Relaxed structures from a DFT study of CH3CHCH adsorbed on N/Ti-terminated TiN(100)

They can include metastable forms and reference structures, such as a clean host or a free molecule. Learned potentials proposed many of the starting structures, and made any amorphous part.

A slab (C3H5N48Ti48), relaxed in rev-vdW-DF2 with the first 48 atoms held:
104
Lattice="10.7848 0 0 -4.148 9.9552 0 0 0 25" pbc="T T F"
N 0.01 0 6
Ti 2.084 0.415 6
N 4.158 0.83 6
Ti 6.232 1.244 6
N 8.306 1.659 6
Ti -0.405 2.074 6
N 1.669 2.489 6
Ti 3.743 2.904 6
N 5.817 3.318 6
Ti 7.891 3.733 6
N -0.82 4.148 6
Ti 1.254 4.563 6
N 3.328 4.978 6
Ti 5.402 5.392 6
N 7.476 5.807 6
Ti -1.234 6.222 6
N 0.84 6.637 6
Ti 2.914 7.052 6
N 4.988 7.466 6
Ti 7.062 7.881 6
N -1.649 8.296 6
Ti 0.425 8.711 6
N 2.499 9.126 6
Ti 4.573 9.54 6
Ti 0.01 0 8.115
N 2.084 0.415 8.115
Ti 4.158 0.83 8.115
N 6.232 1.244 8.115
Ti 8.306 1.659 8.115
N -0.405 2.074 8.115
Ti 1.669 2.489 8.115
N 3.743 2.904 8.115
Ti 5.817 3.318 8.115
N 7.891 3.733 8.115
Ti -0.82 4.148 8.115
N 1.254 4.563 8.115
Ti 3.328 4.978 8.115
N 5.402 5.392 8.115
Ti 7.476 5.807 8.115
N -1.234 6.222 8.115
Ti 0.84 6.637 8.115
N 2.914 7.052 8.115
Ti 4.988 7.466 8.115
N 7.062 7.881 8.115
Ti -1.649 8.296 8.115
N 0.425 8.711 8.115
Ti 2.499 9.126 8.115
N 4.573 9.54 8.115
N 0.009 0.006 10.244
Ti 2.087 0.425 10.223
N 4.157 0.831 10.242
Ti 6.227 1.24 10.225
N 8.306 1.66 10.248
Ti -0.407 2.111 10.223
N 1.666 2.491 10.246
Ti 3.734 2.896 10.222
N 5.822 3.32 10.245
Ti 7.926 3.745 10.223
N -0.82 4.148 10.247
Ti 1.22 4.551 10.224
N 3.324 4.976 10.245
Ti 5.411 5.4 10.221
N 7.48 5.805 10.245
Ti -1.232 6.185 10.227
N 0.839 6.637 10.248
Ti 2.919 7.057 10.223
N 4.989 7.466 10.241
Ti 7.059 7.871 10.222
N -1.649 8.29 10.246
Ti 0.427 8.718 10.224
N 2.499 9.126 10.244
Ti 4.57 9.535 10.225
Ti 4.156 0.832 12.239
Ti 8.306 1.664 12.244
Ti 1.667 2.493 12.245
Ti 5.812 3.317 12.231
Ti 3.333 4.98 12.231
Ti 7.479 5.804 12.242
Ti 0.838 6.633 12.241
Ti 4.99 7.466 12.238
Ti -1.65 8.301 12.233
Ti 2.499 9.127 12.24
Ti -4.138 9.951 12.23
N -0.404 2.061 12.35
N 2.081 0.414 12.386
N 6.232 1.247 12.387
N 3.743 2.907 12.385
N 7.875 3.731 12.355
N 1.27 4.57 12.356
N 5.402 5.391 12.384
N -1.234 6.231 12.376
N 2.913 7.051 12.386
N 7.064 7.882 12.384
N 0.424 8.71 12.386
N 4.574 9.542 12.388
Ti -0.817 4.14 12.484
C -0.801 4.026 14.631
H -0.359 1.985 14.975
H -1.006 4.969 15.177
C -0.573 2.967 15.432
C -0.573 2.963 16.935
H 9.463 2.259 17.335
H 0.402 2.635 17.335
H -0.791 3.963 17.337

A slab (C3H5N48Ti48), relaxed in rev-vdW-DF2 with the first 48 atoms held:
104
Lattice="10.7848 0 0 -4.148 9.9552 0 0 0 25" pbc="T T F"
N 0.01 0 6
Ti 2.084 0.415 6
N 4.158 0.83 6
Ti 6.232 1.244 6
N 8.306 1.659 6
Ti -0.405 2.074 6
N 1.669 2.489 6
Ti 3.743 2.904 6
N 5.817 3.318 6
Ti 7.891 3.733 6
N -0.82 4.148 6
Ti 1.254 4.563 6
N 3.328 4.978 6
Ti 5.402 5.392 6
N 7.476 5.807 6
Ti -1.234 6.222 6
N 0.84 6.637 6
Ti 2.914 7.052 6
N 4.988 7.466 6
Ti 7.062 7.881 6
N -1.649 8.296 6
Ti 0.425 8.711 6
N 2.499 9.126 6
Ti 4.573 9.54 6
Ti 0.01 0 8.115
N 2.084 0.415 8.115
Ti 4.158 0.83 8.115
N 6.232 1.244 8.115
Ti 8.306 1.659 8.115
N -0.405 2.074 8.115
Ti 1.669 2.489 8.115
N 3.743 2.904 8.115
Ti 5.817 3.318 8.115
N 7.891 3.733 8.115
Ti -0.82 4.148 8.115
N 1.254 4.563 8.115
Ti 3.328 4.978 8.115
N 5.402 5.392 8.115
Ti 7.476 5.807 8.115
N -1.234 6.222 8.115
Ti 0.84 6.637 8.115
N 2.914 7.052 8.115
Ti 4.988 7.466 8.115
N 7.062 7.881 8.115
Ti -1.649 8.296 8.115
N 0.425 8.711 8.115
Ti 2.499 9.126 8.115
N 4.573 9.54 8.115
N 0.01 0 10.248
Ti 2.048 0.402 10.225
N 4.154 0.828 10.245
Ti 6.247 1.253 10.225
N 8.309 1.658 10.242
Ti -0.408 2.035 10.227
N 1.668 2.488 10.249
Ti 3.749 2.909 10.224
N 5.819 3.317 10.242
Ti 7.888 3.718 10.225
N -0.819 4.143 10.243
Ti 1.259 4.569 10.224
N 3.329 4.977 10.244
Ti 5.4 5.385 10.224
N 7.476 5.812 10.245
Ti -1.232 6.234 10.22
N 0.839 6.637 10.241
Ti 2.91 7.046 10.223
N 4.988 7.468 10.249
Ti 7.06 7.919 10.224
N -1.653 8.299 10.243
Ti 0.416 8.704 10.221
N 2.504 9.127 10.243
Ti 4.607 9.559 10.229
Ti 4.162 0.831 12.231
Ti 1.667 2.485 12.243
Ti 5.818 3.318 12.239
Ti -0.817 4.156 12.228
Ti 3.328 4.977 12.24
Ti 7.478 5.803 12.231
Ti 0.838 6.638 12.236
Ti 4.99 7.468 12.243
Ti -1.65 8.297 12.239
Ti 2.493 9.121 12.228
Ti 8.31 1.66 12.261
N 2.099 0.417 12.362
N 6.228 1.24 12.382
N -0.404 2.091 12.352
N 3.743 2.901 12.386
N 7.894 3.739 12.383
N 1.253 4.562 12.387
N 5.404 5.393 12.387
N -1.236 6.222 12.384
N 2.914 7.053 12.387
N 7.064 7.869 12.368
N 0.425 8.712 12.384
N 4.562 9.532 12.359
Ti 0.004 0.001 12.481
H 8.22 0.922 14.482
C 0.079 0.053 14.639
H 9.046 2.469 14.91
H -3.192 9.498 15.08
C 8.826 1.441 15.253
C 10.081 0.661 15.551
H 8.173 1.537 16.133
H 10.34 0.623 16.621

A slab (C3H5N48Ti48), relaxed in rev-vdW-DF2 with the first 48 atoms held:
104
Lattice="10.7848 0 0 -4.148 9.9552 0 0 0 25" pbc="T T F"
N 0.01 0 6
Ti 2.084 0.415 6
N 4.158 0.83 6
Ti 6.232 1.244 6
N 8.306 1.659 6
Ti -0.405 2.074 6
N 1.669 2.489 6
Ti 3.743 2.904 6
N 5.817 3.318 6
Ti 7.891 3.733 6
N -0.82 4.148 6
Ti 1.254 4.563 6
N 3.328 4.978 6
Ti 5.402 5.392 6
N 7.476 5.807 6
Ti -1.234 6.222 6
N 0.84 6.637 6
Ti 2.914 7.052 6
N 4.988 7.466 6
Ti 7.062 7.881 6
N -1.649 8.296 6
Ti 0.425 8.711 6
N 2.499 9.126 6
Ti 4.573 9.54 6
Ti 0.01 0 8.115
N 2.084 0.415 8.115
Ti 4.158 0.83 8.115
N 6.232 1.244 8.115
Ti 8.306 1.659 8.115
N -0.405 2.074 8.115
Ti 1.669 2.489 8.115
N 3.743 2.904 8.115
Ti 5.817 3.318 8.115
N 7.891 3.733 8.115
Ti -0.82 4.148 8.115
N 1.254 4.563 8.115
Ti 3.328 4.978 8.115
N 5.402 5.392 8.115
Ti 7.476 5.807 8.115
N -1.234 6.222 8.115
Ti 0.84 6.637 8.115
N 2.914 7.052 8.115
Ti 4.988 7.466 8.115
N 7.062 7.881 8.115
Ti -1.649 8.296 8.115
N 0.425 8.711 8.115
Ti 2.499 9.126 8.115
N 4.573 9.54 8.115
N 0.009 0.006 10.244
Ti 2.087 0.425 10.223
N 4.157 0.831 10.242
Ti 6.226 1.24 10.224
N 8.306 1.66 10.248
Ti -0.407 2.111 10.223
N 1.666 2.491 10.246
Ti 3.734 2.896 10.222
N 5.822 3.32 10.244
Ti 7.926 3.745 10.223
N -0.82 4.148 10.247
Ti 1.22 4.551 10.224
N 3.323 4.976 10.244
Ti 5.411 5.4 10.221
N 7.48 5.805 10.245
Ti -1.232 6.185 10.227
N 0.839 6.637 10.247
Ti 2.919 7.057 10.223
N 4.989 7.466 10.241
Ti 7.059 7.871 10.222
N -1.649 8.29 10.246
Ti 0.427 8.718 10.224
N 2.498 9.126 10.244
Ti 4.57 9.535 10.225
Ti 4.155 0.832 12.239
Ti 8.306 1.664 12.243
Ti 1.667 2.493 12.246
Ti 5.812 3.317 12.231
Ti 3.333 4.98 12.231
Ti 7.48 5.804 12.242
Ti 0.838 6.633 12.24
Ti 4.99 7.466 12.238
Ti -1.65 8.301 12.233
Ti 2.499 9.127 12.24
Ti -4.138 9.951 12.23
N 2.081 0.414 12.386
N 6.231 1.247 12.387
N -0.404 2.061 12.35
N 3.743 2.907 12.385
N 7.874 3.73 12.355
N 1.27 4.57 12.357
N 5.402 5.391 12.384
N -1.234 6.231 12.375
N 2.913 7.051 12.386
N 7.064 7.882 12.384
N 0.423 8.71 12.386
N 4.574 9.542 12.387
Ti -0.817 4.14 12.484
C -0.803 4.028 14.63
H -0.462 1.969 14.977
H -0.967 4.98 15.175
C -0.633 2.959 15.432
C -0.65 2.954 16.935
H 9.346 2.287 17.325
H 0.302 2.577 17.347
H -0.823 3.963 17.336

A slab (C3H5N48Ti48), relaxed in rev-vdW-DF2 with the first 48 atoms held:
104
Lattice="10.7848 0 0 -4.148 9.9552 0 0 0 25" pbc="T T F"
N 0.01 0 6
Ti 2.084 0.415 6
N 4.158 0.83 6
Ti 6.232 1.244 6
N 8.306 1.659 6
Ti -0.405 2.074 6
N 1.669 2.489 6
Ti 3.743 2.904 6
N 5.817 3.318 6
Ti 7.891 3.733 6
N -0.82 4.148 6
Ti 1.254 4.563 6
N 3.328 4.978 6
Ti 5.402 5.392 6
N 7.476 5.807 6
Ti -1.234 6.222 6
N 0.84 6.637 6
Ti 2.914 7.052 6
N 4.988 7.466 6
Ti 7.062 7.881 6
N -1.649 8.296 6
Ti 0.425 8.711 6
N 2.499 9.126 6
Ti 4.573 9.54 6
Ti 0.01 0 8.115
N 2.084 0.415 8.115
Ti 4.158 0.83 8.115
N 6.232 1.244 8.115
Ti 8.306 1.659 8.115
N -0.405 2.074 8.115
Ti 1.669 2.489 8.115
N 3.743 2.904 8.115
Ti 5.817 3.318 8.115
N 7.891 3.733 8.115
Ti -0.82 4.148 8.115
N 1.254 4.563 8.115
Ti 3.328 4.978 8.115
N 5.402 5.392 8.115
Ti 7.476 5.807 8.115
N -1.234 6.222 8.115
Ti 0.84 6.637 8.115
N 2.914 7.052 8.115
Ti 4.988 7.466 8.115
N 7.062 7.881 8.115
Ti -1.649 8.296 8.115
N 0.425 8.711 8.115
Ti 2.499 9.126 8.115
N 4.573 9.54 8.115
N 0.01 0 10.244
Ti 2.081 0.414 10.227
N 4.157 0.835 10.243
Ti 6.234 1.255 10.221
N 8.306 1.661 10.242
Ti -0.405 2.071 10.226
N 1.669 2.489 10.245
Ti 3.734 2.939 10.228
N 5.812 3.32 10.247
Ti 7.883 3.727 10.221
N -0.815 4.15 10.243
Ti 1.29 4.568 10.227
N 3.328 4.978 10.247
Ti 5.368 5.38 10.225
N 7.471 5.806 10.244
Ti -1.225 6.228 10.221
N 0.843 6.633 10.247
Ti 2.916 7.015 10.225
N 4.988 7.466 10.245
Ti 7.068 7.885 10.223
N -1.648 8.296 10.242
Ti 0.422 8.701 10.221
N 2.499 9.12 10.244
Ti 4.575 9.548 10.223
Ti 0.01 -0.001 12.239
Ti 4.161 0.822 12.228
Ti 8.303 1.661 12.237
Ti 5.815 3.321 12.245
Ti -0.827 4.148 12.228
Ti 7.48 5.81 12.232
Ti 0.844 6.634 12.245
Ti 4.986 7.465 12.237
Ti -1.646 8.294 12.238
Ti 2.499 9.13 12.231
Ti 1.668 2.493 12.26
N 2.087 0.411 12.384
N 6.231 1.243 12.384
N -0.409 2.075 12.384
N 3.748 2.891 12.357
N 7.89 3.736 12.384
N 1.239 4.56 12.353
N 5.413 5.398 12.367
N -1.235 6.22 12.385
N 2.914 7.066 12.364
N 7.061 7.88 12.386
N 0.428 8.711 12.384
N 4.572 9.539 12.386
Ti 3.326 4.97 12.482
H 2.42 2.361 14.485
C 3.286 5.023 14.64
H 0.878 3.216 14.866
H 3.807 5.888 15.089
C 1.893 2.982 15.238
C 2.685 4.228 15.547
H 1.764 2.337 16.119
H 2.74 4.467 16.621
